Relaxed point defects in TiZnCs2Te4 (Fddd)

Each is one defect in a periodic cell, named by the atoms that it adds and removes. Nearby atoms may have rearranged, and its site needn't be the most stable one. Unless it was free, the lattice is the bulk crystal's, which may come from another functional.

Te in place of one Cs atom (Cs11Te25Ti6Zn6, charge -2, atomic moments summing to 0.7 μB), loosely relaxed in r2SCAN:
48
Lattice="-9.4579 7.738 0 -9.4579 -7.738 0 0 7.738 13.5835" pbc="T T T"
Cs -9.968 -1.169 0.965
Cs -7.439 5.18 0.965
Cs -3.974 -1.952 1.59
Te -6.935 0.76 1.833
Te -7.154 -4.298 1.939
Te -10.228 8.152 1.891
Te -13.435 0.313 2.012
Te -3.878 3.656 2.03
Te -10.487 3.352 2.091
Ti -18.146 1.898 3.417
Zn -15.03 1.888 3.418
Zn -2.336 1.967 3.375
Zn -8.677 1.97 3.476
Ti -5.461 2.126 3.456
Ti -11.911 1.807 3.554
Te -10.213 0.334 4.91
Te -3.974 0.52 4.891
Te -7.098 3.53 4.948
Te -7.181 8.121 4.9
Te -13.463 3.29 5.048
Te -0.728 3.356 4.963
Cs -7.035 -1.888 5.119
Cs -10.36 5.767 5.21
Cs -3.917 5.821 5.481
Cs -8.677 1.857 8.221
Te -18.293 4.861 8.33
Te -8.502 6.76 8.474
Te -14.878 7.389 8.518
Te -11.898 4.112 8.553
Cs -11.283 9.628 8.635
Cs -6.066 9.673 8.583
Te -12.01 -0.184 8.84
Te -5.333 3.996 8.879
Ti -13.415 5.743 9.92
Zn -16.577 5.967 10.018
Zn -10.25 5.555 10.07
Ti -7.043 5.479 10.211
Zn -3.902 5.775 10.231
Ti -0.852 5.998 10.192
Te -14.993 4.341 11.422
Te -11.864 7.143 11.451
Te -8.659 -0.248 11.597
Te -8.69 4.049 11.642
Te -5.65 7.035 11.785
Te -11.507 12.008 11.786
Te -9.129 10.243 12.02
Cs -11.99 2.006 12.162
Cs -14.848 9.516 12.189

Te in place of one Zn atom (Cs12Te25Ti6Zn5, charge +2), relaxed in r2SCAN:
48
Lattice="-9.4579 7.738 0 -9.4579 -7.738 0 0 7.738 13.5835" pbc="T T T"
Cs -10.194 -1.907 1.377
Cs -3.941 -1.933 1.381
Cs -7.156 5.791 1.373
Te -6.759 0.69 1.611
Te -10.572 3.203 1.619
Te -7.171 -4.277 1.885
Te -10.173 8.174 1.867
Te -13.514 0.32 1.985
Te -3.832 3.57 2.001
Ti -18.13 1.94 3.394
Zn -15.119 1.94 3.395
Ti -12.114 1.935 3.389
Te -8.659 1.937 3.389
Ti -5.224 1.943 3.398
Zn -2.222 1.941 3.393
Te -3.829 0.315 4.791
Te -13.507 3.554 4.798
Te -10.173 -4.292 4.918
Te -7.17 8.155 4.905
Te -10.569 0.661 5.152
Te -6.769 3.198 5.176
Cs -7.149 -1.919 5.418
Cs -10.195 5.784 5.415
Cs -3.947 5.812 5.412
Cs -14.973 1.94 8.314
Cs -11.831 9.672 8.316
Cs -8.676 1.933 8.519
Te -11.792 -0.442 8.684
Te -11.863 4.304 8.693
Te -5.555 4.311 8.684
Te -14.939 7.303 8.692
Te -8.627 7.297 8.693
Te -8.718 12.051 8.694
Zn -16.549 5.805 10.188
Ti -13.4 5.805 10.187
Zn -10.253 5.805 10.187
Ti -7.103 5.805 10.186
Zn -3.943 5.805 10.187
Ti -0.785 5.805 10.187
Te -8.718 -0.438 11.678
Te -14.938 4.308 11.683
Te -8.627 4.313 11.68
Te -11.863 7.306 11.681
Te -5.555 7.297 11.69
Te -11.793 12.05 11.689
Cs -8.673 9.675 11.85
Cs -11.833 1.941 12.057
Cs -14.974 9.672 12.058

Te in place of one Zn atom (Cs12Te25Ti6Zn5, charge +1, atomic moments summing to 0.6 μB), relaxed in r2SCAN:
48
Lattice="-9.4579 7.738 0 -9.4579 -7.738 0 0 7.738 13.5835" pbc="T T T"
Cs -3.938 -1.934 1.267
Cs -10.105 -1.624 1.449
Te -6.624 1.025 1.439
Cs -7.236 5.51 1.448
Te -10.707 2.869 1.45
Te -10.123 8.164 1.842
Te -7.213 -4.263 1.863
Te -13.628 0.168 2.155
Te -3.707 3.716 2.168
Ti -18.127 1.94 3.397
Zn -15.179 1.937 3.394
Ti -12.214 1.934 3.392
Te -8.656 1.939 3.389
Ti -5.118 1.94 3.395
Zn -2.158 1.937 3.396
Te -3.71 0.162 4.624
Te -13.622 3.7 4.636
Te -7.212 8.143 4.93
Te -10.127 -4.285 4.95
Cs -7.233 -1.637 5.339
Te -10.701 0.993 5.328
Te -6.628 2.867 5.342
Cs -10.107 5.507 5.341
Cs -3.941 5.811 5.522
Cs -14.98 2.009 8.203
Cs -11.834 9.602 8.207
Cs -8.677 1.934 8.619
Te -18.187 4.371 8.63
Te -8.625 7.24 8.635
Te -11.865 4.299 8.706
Te -14.945 7.308 8.704
Te -11.802 -0.37 8.762
Te -5.545 4.25 8.759
Zn -16.566 5.805 10.186
Ti -13.404 5.806 10.187
Zn -10.247 5.805 10.187
Ti -7.091 5.805 10.186
Zn -3.943 5.806 10.186
Ti -0.802 5.806 10.185
Te -5.545 7.359 11.615
Te -11.801 11.98 11.606
Te -14.945 4.303 11.669
Te -8.624 4.369 11.737
Te -18.188 7.241 11.741
Te -11.864 7.316 11.666
Cs -8.675 9.678 11.747
Cs -11.833 2.01 12.166
Cs -14.981 9.604 12.171

Te in place of one Ti atom (Cs12Te25Ti5Zn6, charge -2), relaxed in r2SCAN:
48
Lattice="-9.4579 7.738 0 -9.4579 -7.738 0 0 7.738 13.5835" pbc="T T T"
Cs -3.94 -1.948 1.518
Cs -10.117 -2.307 1.613
Cs -7.144 6.149 1.614
Te -6.834 -4.279 1.672
Te -4.174 3.471 1.831
Te -13.15 0.361 1.887
Te -7.123 0.415 1.865
Te -1.046 0.471 1.921
Te -10.228 3.479 1.891
Zn -14.916 1.973 3.218
Ti -11.69 1.883 3.384
Zn -8.656 1.961 3.379
Ti -5.64 1.953 3.362
Zn -2.596 2.073 3.443
Te -9.143 9.181 4.297
Te -10.151 0.385 4.886
Te -4.168 0.445 4.88
Te -13.222 3.315 4.903
Te -7.105 3.517 4.862
Cs -7.146 -2.332 4.991
Te -6.655 8.087 4.99
Te -1.285 3.772 5.061
Cs -10.313 5.758 5.252
Cs -3.945 5.947 5.359
Cs -8.605 1.901 8.203
Cs -11.835 9.629 8.179
Cs -14.962 1.959 8.309
Te -11.768 -0.393 8.724
Te -11.844 4.268 8.712
Te -5.541 4.32 8.688
Te -14.925 7.242 8.653
Te -8.636 7.303 8.661
Te -8.706 12.055 8.687
Zn -16.548 5.805 10.182
Ti -13.388 5.787 10.183
Zn -10.227 5.798 10.166
Ti -7.096 5.82 10.163
Zn -3.939 5.823 10.182
Ti -0.768 5.822 10.184
Te -8.607 4.307 11.646
Te -8.687 -0.412 11.669
Te -14.947 4.329 11.697
Te -11.841 7.269 11.673
Te -5.558 7.332 11.653
Te -11.771 12.067 11.665
Cs -11.807 1.953 12.14
Cs -14.904 9.689 12.154
Cs -8.694 9.676 12.16

Te in place of one Ti atom (Cs12Te25Ti5Zn6, charge -4), loosely relaxed in r2SCAN:
48
Lattice="-9.4579 7.738 0 -9.4579 -7.738 0 0 7.738 13.5835" pbc="T T T"
Cs -10.061 -2.405 1.38
Te -15.96 2.93 1.356
Cs -7.101 6.553 1.452
Cs -4.093 -1.971 1.646
Te -1.151 0.308 1.564
Te -12.797 0.379 1.884
Te -7.183 0.443 1.931
Te -4.028 3.454 1.992
Te -10.106 3.698 2.045
Zn -2.346 1.742 3.324
Zn -14.867 1.664 3.399
Ti -5.604 1.951 3.428
Ti -11.63 2.066 3.427
Zn -8.619 2.044 3.485
Te -8.392 -4.56 3.678
Te -13.336 3.473 4.786
Te -4.19 0.369 4.883
Te -6.424 7.585 4.924
Te -7.003 3.5 4.975
Cs -10.006 6.521 5.001
Te -10.19 0.63 5.089
Cs -3.398 5.643 5.129
Cs -7.189 -1.711 5.42
Te -1.163 2.749 5.474
Cs -15.231 1.941 7.835
Cs -8.657 2.036 8.261
Te -5.588 4.412 8.62
Cs -12.037 9.6 8.625
Te -8.866 12.081 8.635
Te -11.9 -0.34 8.718
Te -11.971 4.151 8.726
Te -14.965 7.185 8.712
Te -8.788 7.298 8.745
Ti -0.858 5.89 10.15
Ti -13.495 5.635 10.228
Zn -10.324 5.67 10.166
Zn -16.683 5.762 10.175
Ti -7.187 5.795 10.161
Zn -4.028 5.871 10.2
Te -8.759 -0.323 11.57
Te -8.646 4.156 11.576
Te -15.135 4.237 11.707
Te -5.709 7.29 11.698
Te -11.833 12.164 11.717
Te -11.929 7.069 11.76
Cs -14.8 9.657 11.776
Cs -12.039 1.861 12.167
Cs -8.847 9.687 12.33

Te in place of one Ti atom (Cs12Te25Ti5Zn6, charge -1, atomic moments summing to 0.5 μB), relaxed in r2SCAN:
48
Lattice="-9.4579 7.738 0 -9.4579 -7.738 0 0 7.738 13.5835" pbc="T T T"
Cs -10.176 -2.14 1.542
Cs -4.042 -2.028 1.549
Cs -7.121 6.023 1.553
Te -1.115 0.38 1.823
Te -4.155 3.462 1.828
Te -6.989 -4.412 1.919
Te -13.17 0.414 1.86
Te -7.111 0.406 1.884
Te -10.225 3.481 1.898
Zn -14.809 1.904 3.36
Ti -11.699 1.914 3.388
Zn -8.664 1.943 3.386
Ti -5.63 1.959 3.371
Zn -2.593 2.027 3.395
Te -8.96 9.294 3.901
Te -10.194 0.383 4.878
Te -4.135 0.485 4.916
Te -13.21 3.376 4.921
Te -7.114 3.508 4.857
Te -1.144 3.697 4.934
Te -6.68 8 4.997
Cs -7.108 -2.137 5.163
Cs -10.264 5.865 5.245
Cs -3.913 5.852 5.35
Cs -8.624 1.918 8.213
Cs -14.965 1.945 8.309
Cs -11.842 9.692 8.254
Te -11.774 -0.406 8.716
Te -11.839 4.29 8.696
Te -5.543 4.325 8.691
Te -14.927 7.264 8.667
Te -8.641 7.306 8.688
Te -8.713 12.052 8.697
Zn -16.549 5.807 10.183
Ti -13.389 5.79 10.181
Zn -10.239 5.799 10.182
Ti -7.098 5.812 10.178
Zn -3.938 5.824 10.191
Ti -0.775 5.823 10.196
Te -8.687 -0.409 11.67
Te -14.946 4.323 11.689
Te -8.62 4.289 11.653
Te -11.852 7.278 11.685
Te -5.564 7.305 11.685
Te -11.781 12.082 11.697
Cs -11.83 1.944 12.09
Cs -8.687 9.679 12.135
Cs -14.951 9.688 12.151

Cs in place of one Te atom (Cs13Te23Ti6Zn6, charge +1), relaxed in r2SCAN:
48
Lattice="-9.4579 7.738 0 -9.4579 -7.738 0 0 7.738 13.5835" pbc="T T T"
Cs -10.218 -2.306 1.329
Cs -3.842 -1.528 1.266
Cs -7.068 5.713 1.405
Te -13.248 0.062 1.551
Te -4.025 3.222 1.85
Te -9.881 8.446 1.863
Te -7.336 0.467 2.008
Te -10.456 3.725 2.015
Te -6.765 -3.952 2.301
Ti -11.895 1.73 2.939
Zn -14.519 1.93 3.249
Ti -5.591 1.826 3.398
Zn -2.273 1.893 3.374
Zn -8.868 2.119 3.484
Ti -17.881 2.15 3.521
Te -3.933 0.308 4.788
Te -16.203 0.718 4.947
Te -7.033 3.372 4.946
Te -0.768 3.379 4.986
Te -10.721 0.985 5.127
Cs -3.909 5.776 5.193
Cs -9.792 6.099 5.212
Cs -7.829 -1.423 5.443
Cs -13.706 4.361 5.6
Cs -11.938 9.626 8.312
Cs -8.566 1.903 8.375
Cs -15.057 1.753 8.545
Te -14.909 7.011 8.5
Te -11.772 -0.481 8.68
Te -11.803 4.061 8.723
Te -5.547 4.341 8.653
Te -8.684 7.281 8.728
Te -8.756 11.904 8.704
Ti -13.406 5.614 10.12
Zn -16.546 5.659 10.124
Zn -10.25 5.698 10.145
Ti -7.113 5.764 10.169
Zn -3.948 5.807 10.192
Ti -0.777 5.753 10.165
Te -8.615 4.218 11.637
Te -18.082 7.237 11.604
Te -11.917 7.172 11.566
Te -14.953 4.184 11.659
Te -5.621 7.281 11.678
Te -11.801 12.057 11.687
Cs -11.769 1.822 12.035
Cs -8.82 9.626 12.179
Cs -14.962 9.729 12.188

Cs in place of one Te atom (Cs13Te23Ti6Zn6, charge +2, atomic moments summing to 0.8 μB), relaxed in r2SCAN:
48
Lattice="-9.4579 7.738 0 -9.4579 -7.738 0 0 7.738 13.5835" pbc="T T T"
Cs -3.782 -1.474 1.217
Cs -10.24 -2.28 1.301
Cs -6.992 5.686 1.352
Te -13.3 0.269 1.573
Te -3.975 3.22 1.881
Te -10.274 3.799 1.908
Te -9.872 8.423 1.902
Te -7.306 0.454 2.054
Te -6.79 -3.976 2.269
Ti -11.682 1.867 2.883
Zn -14.989 1.61 2.956
Ti -5.542 1.814 3.433
Zn -2.264 1.874 3.414
Zn -8.749 2.191 3.481
Ti -17.921 2.127 3.551
Te -3.902 0.275 4.821
Te -6.95 3.379 4.988
Te -0.735 3.377 5.018
Te -6.814 8.343 4.969
Te -10.714 1.206 5.167
Cs -3.843 5.76 5.269
Cs -9.854 5.964 5.3
Cs -7.9 -1.321 5.551
Cs -13.847 4.284 5.571
Cs -11.915 9.605 8.347
Cs -8.591 1.931 8.44
Te -14.928 7.059 8.55
Cs -15.05 1.733 8.581
Te -5.549 4.344 8.646
Te -11.758 -0.478 8.671
Te -11.824 4.115 8.696
Te -8.693 7.279 8.743
Te -8.738 11.906 8.702
Ti -13.422 5.63 10.134
Zn -16.561 5.668 10.149
Zn -10.255 5.699 10.173
Ti -0.782 5.738 10.162
Ti -7.112 5.761 10.172
Zn -3.944 5.804 10.182
Te -14.953 4.165 11.645
Te -8.612 4.209 11.643
Te -11.926 7.15 11.626
Te -18.117 7.216 11.635
Te -5.613 7.263 11.685
Te -11.812 12.032 11.667
Cs -11.775 1.843 12.004
Cs -14.966 9.676 11.956
Cs -8.781 9.614 12.126

Zn in place of one Te atom (Cs12Te23Ti6Zn7, charge +2), relaxed in r2SCAN:
48
Lattice="-9.4579 7.738 0 -9.4579 -7.738 0 0 7.738 13.5835" pbc="T T T"
Cs -10.293 -2.082 1.291
Cs -3.886 -1.631 1.354
Cs -7.027 5.787 1.421
Te -0.598 0.633 1.893
Te -4.003 3.382 1.87
Te -6.984 -4.085 2.016
Te -7.192 0.51 2.022
Te -13.242 0.559 2.014
Te -10.302 3.673 2.167
Zn -15.135 1.807 3.211
Ti -5.516 1.946 3.443
Zn -2.34 1.98 3.396
Ti -11.686 2.004 3.521
Ti -18.082 2.138 3.459
Zn -8.608 2.112 3.559
Te -3.925 0.4 4.844
Te -10.248 -4.176 4.887
Te -6.943 3.494 5.011
Te -7.061 8.403 5.019
Te -10.279 0.64 5.142
Cs -10.073 6.09 5.261
Cs -7.148 -1.842 5.363
Cs -3.928 5.844 5.352
Zn -12.27 3.108 5.859
Cs -11.908 9.671 8.259
Cs -8.599 1.871 8.403
Te -11.967 4.082 8.377
Cs -15.17 1.794 8.494
Te -15.006 7.246 8.617
Te -8.705 7.235 8.644
Te -11.86 -0.419 8.731
Te -5.573 4.285 8.679
Te -8.83 12.01 8.651
Zn -10.291 5.645 9.983
Ti -13.516 5.65 9.973
Zn -16.645 5.74 10.107
Ti -7.176 5.714 10.142
Zn -4.014 5.794 10.206
Ti -0.85 5.788 10.182
Te -8.765 4.16 11.54
Te -11.948 7.086 11.458
Te -14.994 4.223 11.555
Te -18.172 7.24 11.665
Te -5.717 7.214 11.694
Te -11.843 12.051 11.7
Cs -11.897 1.831 12.041
Cs -8.8 9.645 12.068
Cs -14.988 9.685 12.071

Zn in place of one Te atom (Cs12Te23Ti6Zn7, charge +1, atomic moments summing to 0.7 μB), relaxed in r2SCAN:
48
Lattice="-9.4579 7.738 0 -9.4579 -7.738 0 0 7.738 13.5835" pbc="T T T"
Cs -10.215 -2.057 1.431
Cs -3.868 -1.628 1.361
Cs -7.039 5.802 1.472
Te -13.291 0.396 1.85
Te -0.523 0.664 1.885
Te -3.985 3.388 1.88
Te -7.206 0.534 1.974
Te -10.38 3.668 2.104
Te -6.808 -4.074 2.174
Ti -5.538 1.943 3.413
Ti -11.875 1.97 3.407
Zn -2.297 1.977 3.388
Zn -14.701 1.997 3.512
Ti -17.948 2.112 3.482
Zn -8.737 2.08 3.514
Te -3.93 0.404 4.816
Te -10.182 -4.245 4.913
Te -7.014 3.457 4.964
Te -6.936 8.367 5
Te -10.388 0.602 5.068
Cs -10.027 6.08 5.228
Cs -3.92 5.793 5.283
Cs -7.209 -1.757 5.37
Zn -12.478 3.119 5.704
Cs -8.672 1.88 8.331
Te -12.005 4.159 8.318
Cs -11.918 9.661 8.269
Cs -15.156 1.793 8.471
Te -11.866 -0.429 8.73
Te -5.601 4.298 8.668
Te -15.029 7.274 8.654
Te -8.719 7.253 8.672
Te -8.821 12.004 8.665
Zn -10.315 5.628 9.979
Ti -13.513 5.662 9.984
Zn -16.642 5.736 10.133
Ti -7.186 5.727 10.153
Zn -4.023 5.789 10.197
Ti -0.862 5.777 10.185
Te -11.944 7.059 11.498
Te -14.991 4.209 11.558
Te -8.766 4.171 11.558
Te -18.192 7.231 11.676
Te -5.708 7.228 11.691
Te -11.866 12.028 11.684
Cs -11.879 1.866 12.052
Cs -8.82 9.666 12.137
Cs -15.01 9.672 12.156

Zn in place of one Cs atom (Cs11Te24Ti6Zn7, charge +1), relaxed in r2SCAN:
48
Lattice="-9.4579 7.738 0 -9.4579 -7.738 0 0 7.738 13.5835" pbc="T T T"
Cs -10.181 -1.98 1.384
Cs -7.061 5.745 1.448
Cs -3.794 -1.858 1.474
Te -13.351 0.61 1.521
Te -10.044 3.195 1.559
Te -7.096 -4.181 1.843
Te -6.873 0.305 1.913
Te -10.137 8.216 1.908
Te -3.916 3.459 1.975
Ti -11.725 1.913 3.155
Zn -14.884 2.102 3.227
Zn -8.571 1.698 3.299
Ti -5.476 1.922 3.417
Ti -17.996 1.957 3.353
Zn -2.28 1.961 3.452
Te -10.368 0.302 4.665
Te -13.13 3.481 4.661
Te -6.855 8.199 4.711
Te -7.189 3.384 4.784
Te -10.044 -4.361 4.942
Te -3.919 0.555 5.01
Cs -6.966 -1.925 5.314
Cs -10.172 6.015 5.298
Cs -3.909 5.557 5.474
Cs -8.862 1.944 8.222
Cs -11.622 9.694 8.385
Cs -15.014 2.014 8.601
Te -8.484 7.259 8.555
Te -5.565 4.154 8.737
Te -18.084 4.437 8.742
Te -11.958 4.618 8.676
Te -14.989 7.524 8.815
Te -11.827 -0.593 8.875
Zn -10.157 5.948 10.09
Ti -7.102 5.736 10.159
Zn -4.05 5.649 10.293
Ti -0.758 5.701 10.334
Zn -16.533 5.928 10.295
Ti -13.393 6.094 10.28
Te -8.764 4.288 11.577
Te -5.621 7.182 11.739
Te -11.646 7.548 11.703
Te -8.796 -0.443 11.801
Te -14.828 4.538 11.77
Te -11.831 11.877 11.81
Cs -15.272 9.754 12.005
Cs -11.914 1.944 12.118
Zn -11.643 9.659 13.441

Ti in place of one Te atom (Cs12Te23Ti7Zn6, charge -2), loosely relaxed in r2SCAN:
48
Lattice="-9.4579 7.738 0 -9.4579 -7.738 0 0 7.738 13.5835" pbc="T T T"
Cs -10.325 -2.006 1.337
Cs -3.86 -1.838 1.494
Cs -6.901 6.001 1.521
Te -13.257 0.546 1.824
Te -0.581 0.699 1.802
Te -4.046 3.34 1.833
Te -10.071 3.835 2.005
Te -7.24 0.411 2.108
Te -6.82 -4.088 2.327
Ti -5.528 1.884 3.437
Zn -2.326 1.972 3.355
Ti -11.786 2.224 3.371
Ti -18.028 2.112 3.485
Zn -8.723 2.143 3.504
Zn -14.483 2.079 3.871
Te -3.889 0.344 4.806
Te -10.297 -4.196 4.897
Te -6.915 3.431 5.012
Te -7.052 8.354 4.99
Cs -10.01 6.036 5.13
Te -10.411 0.793 5.217
Cs -3.92 5.988 5.152
Cs -7.256 -1.799 5.433
Ti -12.404 2.749 5.505
Te -12.053 4.127 7.966
Cs -11.912 9.64 8.252
Cs -15.193 1.767 8.427
Cs -8.668 1.9 8.388
Te -8.767 7.177 8.626
Te -15.024 7.29 8.613
Te -5.597 4.289 8.707
Te -8.825 11.986 8.697
Te -11.908 -0.434 8.787
Ti -13.343 5.668 9.868
Zn -10.506 5.667 9.928
Zn -16.564 5.722 10.108
Ti -7.254 5.701 10.165
Ti -0.864 5.765 10.212
Zn -4.056 5.778 10.266
Te -8.915 4.148 11.482
Te -14.887 4.171 11.451
Te -11.991 7.25 11.518
Te -18.144 7.187 11.683
Te -11.877 12.023 11.723
Te -5.769 7.163 11.772
Cs -11.933 1.774 12.082
Cs -15.015 9.65 12.191
Cs -8.808 9.712 12.284

Ti in place of one Zn atom (Cs12Te24Ti7Zn5, charge +2), relaxed in r2SCAN:
48
Lattice="-9.4579 7.738 0 -9.4579 -7.738 0 0 7.738 13.5835" pbc="T T T"
Cs -3.946 -1.93 1.336
Cs -10.252 -2.015 1.357
Cs -7.092 5.895 1.357
Te -7.146 -4.289 1.893
Te -13.414 0.432 1.895
Te -7.061 0.509 1.914
Te -10.285 3.376 1.919
Te -3.933 3.456 1.906
Te -10.202 8.175 1.888
Ti -18.132 1.94 3.394
Zn -15.065 1.938 3.393
Ti -12.01 1.938 3.392
Ti -8.675 1.939 3.393
Ti -5.337 1.941 3.393
Zn -2.282 1.94 3.397
Te -10.2 -4.294 4.902
Te -3.937 0.425 4.881
Te -10.284 0.501 4.868
Te -13.413 3.443 4.892
Te -7.065 3.371 4.871
Te -7.145 8.167 4.895
Cs -7.089 -2.017 5.432
Cs -10.255 5.892 5.429
Cs -3.947 5.807 5.454
Cs -14.986 1.927 8.366
Cs -8.672 1.936 8.435
Cs -11.811 9.683 8.366
Te -11.78 -0.434 8.695
Te -11.863 4.309 8.687
Te -5.558 4.299 8.699
Te -14.933 7.3 8.689
Te -8.632 7.303 8.7
Te -8.708 12.041 8.702
Zn -16.547 5.804 10.187
Ti -13.398 5.805 10.187
Zn -10.251 5.805 10.187
Ti -7.101 5.804 10.185
Zn -3.94 5.804 10.188
Ti -0.779 5.806 10.187
Te -8.707 -0.429 11.67
Te -14.933 4.309 11.685
Te -8.633 4.304 11.67
Te -11.863 7.303 11.684
Te -5.56 7.309 11.675
Te -11.778 12.044 11.68
Cs -8.67 9.673 11.935
Cs -11.814 1.927 12.007
Cs -14.985 9.683 12.007

Ti in place of one Zn atom (Cs12Te24Ti7Zn5, charge +1, atomic moments summing to 0.9 μB), relaxed in r2SCAN:
48
Lattice="-9.4579 7.738 0 -9.4579 -7.738 0 0 7.738 13.5835" pbc="T T T"
Cs -10.261 -1.995 1.414
Cs -3.945 -1.931 1.403
Cs -7.087 5.874 1.413
Te -7.138 -4.299 1.896
Te -13.385 0.436 1.9
Te -7.07 0.44 1.898
Te -10.276 3.444 1.902
Te -3.962 3.451 1.904
Te -10.21 8.186 1.889
Ti -18.133 1.94 3.395
Zn -15.017 1.941 3.394
Ti -11.91 1.938 3.393
Ti -8.676 1.938 3.393
Ti -5.435 1.941 3.392
Zn -2.329 1.943 3.393
Te -10.211 -4.302 4.899
Te -10.276 0.434 4.884
Te -3.963 0.436 4.883
Te -13.382 3.441 4.89
Te -7.073 3.435 4.89
Te -7.136 8.178 4.891
Cs -7.084 -1.997 5.376
Cs -3.946 5.807 5.386
Cs -10.263 5.87 5.374
Cs -14.981 1.931 8.328
Cs -11.817 9.679 8.329
Cs -8.672 1.935 8.374
Te -11.784 -0.436 8.696
Te -11.859 4.307 8.693
Te -5.553 4.298 8.704
Te -14.936 7.3 8.693
Te -8.631 7.299 8.695
Te -8.706 12.043 8.698
Zn -16.549 5.805 10.187
Ti -13.398 5.805 10.186
Zn -10.248 5.805 10.187
Ti -7.095 5.804 10.186
Zn -3.94 5.804 10.187
Ti -0.784 5.805 10.186
Te -8.707 -0.432 11.674
Te -14.937 4.308 11.68
Te -8.632 4.306 11.674
Te -11.86 7.305 11.678
Te -5.556 7.309 11.671
Te -11.783 12.043 11.675
Cs -11.819 1.93 12.043
Cs -14.981 9.679 12.045
Cs -8.671 9.674 11.997

Zn in place of one Ti atom (Cs24Te48Ti11Zn13, charge -2), relaxed in r2SCAN:
96
Lattice="0 15.4761 0 9.4579 0 13.5835 9.4579 0 -13.5835" pbc="T T T"
Cs 8.733 5.521 -11.943
Te 8.594 0.446 -11.713
Te 8.648 11.181 -11.674
Zn 7.091 1.934 -10.185
Zn 10.244 1.934 -10.188
Ti 7.122 9.671 -10.188
Zn 10.247 9.673 -10.185
Te 11.889 0.445 -8.662
Te 8.597 3.42 -8.658
Te 8.647 8.16 -8.702
Te 11.85 11.181 -8.697
Cs 11.758 5.522 -8.434
Cs 8.733 13.823 -8.432
Cs 7.099 1.944 -5.406
Cs 13.392 1.924 -5.406
Cs 10.245 9.672 -5.359
Cs 3.96 9.677 -5.301
Te 3.901 4.322 -4.89
Te 10.205 4.33 -4.886
Te 7.133 7.299 -4.894
Te 13.434 7.284 -4.91
Te 13.362 12.036 -4.887
Te 7.054 12.061 -4.914
Te 3.974 15.03 -4.897
Te 10.288 15.013 -4.883
Zn 5.518 5.811 -3.394
Ti 8.677 5.818 -3.386
Zn 11.823 5.808 -3.393
Ti 14.973 5.804 -3.396
Ti 5.516 13.542 -3.4
Zn 8.667 13.534 -3.394
Ti 11.815 13.521 -3.386
Zn 14.976 13.536 -3.396
Te 7.133 4.322 -1.895
Te 13.433 4.317 -1.896
Te 3.904 7.311 -1.901
Te 10.219 7.313 -1.889
Te 16.511 7.285 -1.883
Te 10.27 12.024 -1.894
Te 16.591 12.047 -1.896
Te 3.98 12.062 -1.884
Te 7.056 15.027 -1.898
Te 13.357 15.018 -1.896
Cs 10.245 1.934 -1.481
Cs 7.076 9.677 -1.496
Cs 13.416 9.667 -1.494
Cs 3.934 1.946 -1.387
Cs 16.556 1.924 -1.386
Cs 11.834 5.811 1.535
Cs 8.659 13.535 1.533
Cs 5.446 5.699 1.564
Cs 15.043 13.647 1.564
Cs 2.304 13.823 1.643
Te 11.816 0.421 1.89
Te 5.653 0.457 1.895
Te 2.433 3.417 1.865
Te 14.838 3.412 1.894
Te 8.675 3.459 1.896
Te 2.388 8.166 1.908
Te 8.693 8.185 1.903
Te 15.042 8.156 1.909
Te 5.45 11.184 1.905
Te 11.798 11.157 1.9
Zn 3.938 1.934 3.397
Ti 7.156 1.938 3.398
Zn 10.245 1.937 3.398
Ti 13.333 1.936 3.399
Ti 3.914 9.673 3.396
Zn 7.058 9.674 3.393
Ti 10.246 9.671 3.394
Zn 13.434 9.672 3.392
Te 8.674 0.42 4.905
Te 14.835 0.452 4.9
Te 5.649 3.417 4.9
Te 11.815 3.455 4.907
Te 5.453 8.165 4.885
Te 11.801 8.185 4.885
Te 8.693 11.158 4.885
Te 15.04 11.186 4.877
Cs 15.043 5.698 5.23
Cs 5.446 13.648 5.229
Cs 8.658 5.813 5.259
Cs 11.83 13.534 5.257
Cs 10.245 1.935 8.272
Cs 7.076 9.668 8.285
Te 7.056 4.318 8.688
Te 10.274 7.325 8.686
Te 10.218 12.026 8.685
Te 7.133 15.023 8.686
Zn 8.667 5.812 10.182
Ti 11.817 5.825 10.177
Ti 8.677 13.527 10.177
Zn 11.823 13.536 10.183
Te 10.288 4.331 11.667
Te 10.205 15.019 11.672
Cs 10.245 9.672 12.151
